Relaxed surfaces of VMo3B4 (Amm2)

Miller indices refer to the conventional cell with roughly a = 6.1 Å, b = 3.1 Å, c = 8.4 Å. A slab's termination, or an adsorbate's site, needn't be the most stable one. Unless it was free, the lattice is the bulk crystal's, which may come from another functional.

A (001) slab (12 B, 9 Mo and 3 V atoms), relaxed in r2SCAN with the first 12 atoms held:
24
Lattice="3.1237 0 0 0 6.1101 0 0 0 25.3825" pbc="T T F"
Mo 0 3.055 6.127
V 0 0 6.177
B 1.562 1.491 6.686
B 1.562 4.619 6.686
B 1.562 0 7.703
B 1.562 3.055 7.714
Mo 0 1.502 8.487
Mo 0 4.608 8.487
V 1.562 0 10.225
Mo 1.562 3.055 10.227
B 0 1.492 10.905
B 0 4.618 10.905
B 0 0 11.906
B 0 3.055 11.945
Mo 1.562 1.508 12.666
Mo 1.562 4.602 12.666
V 0 0 14.39
Mo 0 3.055 14.398
B 1.562 1.498 15.122
B 1.562 4.612 15.122
B 1.562 0 16.097
B 1.562 3.055 16.173
Mo 0 1.51 16.727
Mo 0 4.6 16.727

A (001) slab with H2O added as an adsorbate (24 B, 2 H, 18 Mo, 1 O and 6 V atoms), relaxed in r2SCAN with the first 24 atoms held:
51
Lattice="-6.2473 0 0 -3.1237 -6.1101 0 0 0 25.3825" pbc="T T F"
Mo -6.247 -4.6 6.163
Mo -3.124 -4.6 6.163
Mo -6.247 -1.51 6.163
Mo -3.124 -1.51 6.163
B -4.685 -3.055 6.717
B -1.562 -3.055 6.717
B -4.685 0 6.792
B -1.562 0 6.792
B -7.809 -4.612 7.767
B -4.685 -4.612 7.767
B -4.685 -1.498 7.767
B -1.562 -1.498 7.767
Mo -6.247 -3.055 8.492
Mo -3.124 -3.055 8.492
V -3.124 0 8.499
V 0 0 8.499
Mo -7.809 -4.608 10.225
Mo -4.685 -4.608 10.225
Mo -4.685 -1.502 10.225
Mo -1.562 -1.502 10.225
B -6.247 -3.055 10.939
B -3.124 -3.055 10.939
B -3.124 0 10.984
B 0 0 10.984
B -6.247 -4.618 11.984
B -3.123 -4.619 11.985
B -6.247 -1.491 11.985
B -3.124 -1.492 11.984
Mo -7.808 -3.055 12.662
Mo -4.684 -3.055 12.662
V -4.686 0 12.67
V -1.562 0 12.668
Mo -6.247 -4.61 14.401
Mo -3.124 -4.608 14.403
Mo -6.248 -1.502 14.403
Mo -3.124 -1.5 14.401
B -4.686 -3.055 15.172
B -1.562 -3.055 15.172
B -4.694 0 15.196
B -1.556 0 15.18
B -7.817 -4.617 16.195
B -4.673 -4.619 16.192
B -4.693 -1.493 16.195
B -1.549 -1.491 16.191
V -3.118 0 16.705
Mo -6.247 -3.077 16.767
Mo -3.123 -3.034 16.766
V -0.004 0 16.763
O -8.987 -6.107 18.863
H -8.425 -5.328 19.015
H -5.306 -0.779 19.021

A (001) slab with H2O added as an adsorbate (24 B, 2 H, 18 Mo, 1 O and 6 V atoms), relaxed in r2SCAN with the first 24 atoms held:
51
Lattice="-6.2473 0 0 -3.1237 -6.1101 0 0 0 25.3825" pbc="T T F"
Mo -6.247 -4.6 6.163
Mo -3.124 -4.6 6.163
Mo -6.247 -1.51 6.163
Mo -3.124 -1.51 6.163
B -4.685 -3.055 6.717
B -1.562 -3.055 6.717
B -4.685 0 6.792
B -1.562 0 6.792
B -7.809 -4.612 7.767
B -4.685 -4.612 7.767
B -4.685 -1.498 7.767
B -1.562 -1.498 7.767
Mo -6.247 -3.055 8.492
Mo -3.124 -3.055 8.492
V -3.124 0 8.499
V 0 0 8.499
Mo -7.809 -4.608 10.225
Mo -4.685 -4.608 10.225
Mo -4.685 -1.502 10.225
Mo -1.562 -1.502 10.225
B -6.247 -3.055 10.939
B -3.124 -3.055 10.939
B -3.124 0 10.984
B 0 0 10.984
B -6.249 -4.618 11.986
B -3.122 -4.618 11.986
B -6.246 -1.492 11.986
B -3.125 -1.492 11.986
Mo -4.686 -3.056 12.663
Mo -1.562 -3.054 12.663
V -4.686 0 12.669
V -1.562 0 12.667
Mo -6.236 -4.614 14.404
Mo -3.135 -4.613 14.403
Mo -6.259 -1.497 14.403
Mo -3.112 -1.496 14.404
B -4.685 -3.069 15.166
B -1.562 -3.042 15.166
B -4.686 0 15.167
B -1.561 0 15.216
B -7.809 -4.593 16.14
B -4.685 -1.517 16.14
B -4.686 -4.634 16.224
B -1.562 -1.476 16.224
Mo -6.248 -3.054 16.76
Mo -3.124 -3.056 16.76
V -6.186 0 16.757
V -3.185 0 16.758
O -4.677 0 18.512
H -7.806 -5.305 19.054
H -4.682 -0.805 19.054

A (001) slab with H2O added as an adsorbate (24 B, 2 H, 18 Mo, 1 O and 6 V atoms), relaxed in r2SCAN with the first 24 atoms held:
51
Lattice="-6.2473 0 0 -3.1237 -6.1101 0 0 0 25.3825" pbc="T T F"
Mo -6.247 -3.055 6.127
Mo -3.124 -3.055 6.127
V -3.124 0 6.177
V 0 0 6.177
B -7.809 -4.619 6.686
B -4.685 -4.619 6.686
B -4.685 -1.491 6.686
B -1.562 -1.491 6.686
B -4.685 -3.055 7.714
B -1.562 -3.055 7.714
B -4.685 0 7.703
B -1.562 0 7.703
Mo -6.247 -4.608 8.487
Mo -3.124 -4.608 8.487
Mo -6.247 -1.502 8.487
Mo -3.124 -1.502 8.487
Mo -4.685 -3.055 10.227
Mo -1.562 -3.055 10.227
V -4.685 0 10.225
V -1.562 0 10.225
B -6.247 -4.618 10.905
B -3.124 -4.618 10.905
B -6.247 -1.492 10.905
B -3.124 -1.492 10.905
B -6.247 -3.054 11.945
B -3.124 -3.056 11.946
B -3.124 0 11.906
B 0 0.001 11.907
Mo -7.808 -4.602 12.665
Mo -4.686 -4.602 12.668
Mo -4.687 -1.507 12.668
Mo -1.563 -1.508 12.668
V -6.248 -6.108 14.391
V -3.123 -6.109 14.388
Mo -6.248 -3.056 14.398
Mo -3.122 -3.055 14.401
B -7.815 -4.611 15.12
B -4.677 -4.611 15.129
B -4.685 -1.497 15.121
B -1.56 -1.496 15.122
B -7.823 -6.109 16.092
B -4.676 -6.108 16.098
B -4.68 -3.056 16.175
B -1.571 -3.055 16.169
Mo -6.252 -4.601 16.722
Mo -6.247 -1.527 16.732
Mo -3.124 -1.492 16.73
Mo -3.124 -4.596 16.757
O -3.481 -4.57 19.027
H -4.068 -3.806 19.144
H -4.034 -5.35 19.191

A (001) slab with NH3 added as an adsorbate (24 B, 3 H, 18 Mo, 1 N and 6 V atoms), relaxed in r2SCAN with the first 24 atoms held:
52
Lattice="-6.2473 0 0 -3.1237 -6.1101 0 0 0 25.3825" pbc="T T F"
Mo -6.247 -4.6 6.163
Mo -3.124 -4.6 6.163
Mo -6.247 -1.51 6.163
Mo -3.124 -1.51 6.163
B -4.685 -3.055 6.717
B -1.562 -3.055 6.717
B -4.685 0 6.792
B -1.562 0 6.792
B -7.809 -4.612 7.767
B -4.685 -4.612 7.767
B -4.685 -1.498 7.767
B -1.562 -1.498 7.767
Mo -6.247 -3.055 8.492
Mo -3.124 -3.055 8.492
V -3.124 0 8.499
V 0 0 8.499
Mo -7.809 -4.608 10.225
Mo -4.685 -4.608 10.225
Mo -4.685 -1.502 10.225
Mo -1.562 -1.502 10.225
B -6.247 -3.055 10.939
B -3.124 -3.055 10.939
B -3.124 0 10.984
B 0 0 10.984
B -6.247 -4.618 11.984
B -3.124 -4.619 11.985
B -6.247 -1.491 11.985
B -3.124 -1.492 11.984
Mo -4.686 -3.055 12.663
Mo -1.562 -3.055 12.663
V -4.686 0 12.669
V -1.561 0 12.67
Mo -6.248 -4.61 14.402
Mo -3.123 -4.606 14.401
Mo -6.247 -1.504 14.401
Mo -3.124 -1.5 14.402
B -4.686 -3.054 15.173
B -1.561 -3.055 15.172
B -4.696 0 15.192
B -1.551 0 15.192
B -7.82 -4.619 16.194
B -4.676 -4.618 16.193
B -4.697 -1.489 16.196
B -1.552 -1.489 16.195
V -6.247 -6.109 16.707
V -3.125 -6.109 16.768
Mo -6.248 -3.079 16.771
Mo -3.124 -3.031 16.769
N -3.219 -6.065 18.929
H -3.86 -5.33 19.22
H -8.556 -5.868 19.334
H -6.676 -0.842 19.298

A (001) slab with NH3 added as an adsorbate (24 B, 3 H, 18 Mo, 1 N and 6 V atoms), relaxed in r2SCAN with the first 24 atoms held:
52
Lattice="-6.2473 0 0 -3.1237 -6.1101 0 0 0 25.3825" pbc="T T F"
Mo -6.247 -3.055 6.127
Mo -3.124 -3.055 6.127
V -3.124 0 6.177
V 0 0 6.177
B -7.809 -4.619 6.686
B -4.685 -4.619 6.686
B -4.685 -1.491 6.686
B -1.562 -1.491 6.686
B -4.685 -3.055 7.714
B -1.562 -3.055 7.714
B -4.685 0 7.703
B -1.562 0 7.703
Mo -6.247 -4.608 8.487
Mo -3.124 -4.608 8.487
Mo -6.247 -1.502 8.487
Mo -3.124 -1.502 8.487
Mo -4.685 -3.055 10.227
Mo -1.562 -3.055 10.227
V -4.685 0 10.225
V -1.562 0 10.225
B -6.247 -4.618 10.905
B -3.124 -4.618 10.905
B -6.247 -1.492 10.905
B -3.124 -1.492 10.905
B -6.247 -3.054 11.945
B -3.124 -3.056 11.946
B -3.124 0 11.907
B 0 0 11.907
Mo -7.809 -4.603 12.666
Mo -4.685 -4.603 12.667
Mo -4.687 -1.507 12.669
Mo -1.562 -1.508 12.669
V -6.247 -6.109 14.392
Mo -6.247 -3.059 14.399
Mo -3.123 -3.057 14.399
V 0 0 14.385
B -7.818 -4.612 15.125
B -4.675 -4.612 15.131
B -4.687 -1.498 15.122
B -1.561 -1.497 15.121
B -7.824 -6.108 16.094
B -4.674 -6.109 16.098
B -4.679 -3.057 16.169
B -1.571 -3.058 16.169
Mo -6.249 -4.603 16.728
Mo -6.248 -1.531 16.734
Mo -3.124 -1.491 16.731
Mo -3.125 -4.596 16.766
N -3.251 -4.518 19.046
H -3.895 -3.777 19.311
H -3.599 -5.395 19.422
H -2.347 -4.321 19.463

A (001) slab with NH3 added as an adsorbate (24 B, 3 H, 18 Mo, 1 N and 6 V atoms), relaxed in r2SCAN with the first 24 atoms held:
52
Lattice="-6.2473 0 0 -3.1237 -6.1101 0 0 0 25.3825" pbc="T T F"
Mo -6.247 -4.6 6.163
Mo -3.124 -4.6 6.163
Mo -6.247 -1.51 6.163
Mo -3.124 -1.51 6.163
B -4.685 -3.055 6.717
B -1.562 -3.055 6.717
B -4.685 0 6.792
B -1.562 0 6.792
B -7.809 -4.612 7.767
B -4.685 -4.612 7.767
B -4.685 -1.498 7.767
B -1.562 -1.498 7.767
Mo -6.247 -3.055 8.492
Mo -3.124 -3.055 8.492
V -3.124 0 8.499
V 0 0 8.499
Mo -7.809 -4.608 10.225
Mo -4.685 -4.608 10.225
Mo -4.685 -1.502 10.225
Mo -1.562 -1.502 10.225
B -6.247 -3.055 10.939
B -3.124 -3.055 10.939
B -3.124 0 10.984
B 0 0 10.984
B -6.247 -4.618 11.984
B -3.124 -4.618 11.986
B -6.247 -1.491 11.984
B -3.124 -1.492 11.986
V -7.81 -6.109 12.671
Mo -4.686 -3.055 12.66
Mo -1.562 -3.055 12.659
V -1.563 0 12.671
Mo -6.248 -4.604 14.4
Mo -3.124 -4.606 14.403
Mo -6.248 -1.506 14.401
Mo -3.124 -1.504 14.405
B -4.678 -3.055 15.186
B -1.568 -3.055 15.181
B -4.686 0 15.182
B -1.562 0 15.181
B -7.817 -4.616 16.19
B -4.682 -4.617 16.195
B -4.683 -1.491 16.197
B -1.569 -1.492 16.193
V -6.248 -6.092 16.711
V -6.249 -0.016 16.712
Mo -6.25 -3.054 16.77
Mo -3.126 -3.053 16.801
N -3.239 -3.007 19.089
H -3.632 -3.875 19.439
H -3.849 -2.249 19.379
H -2.328 -2.869 19.515
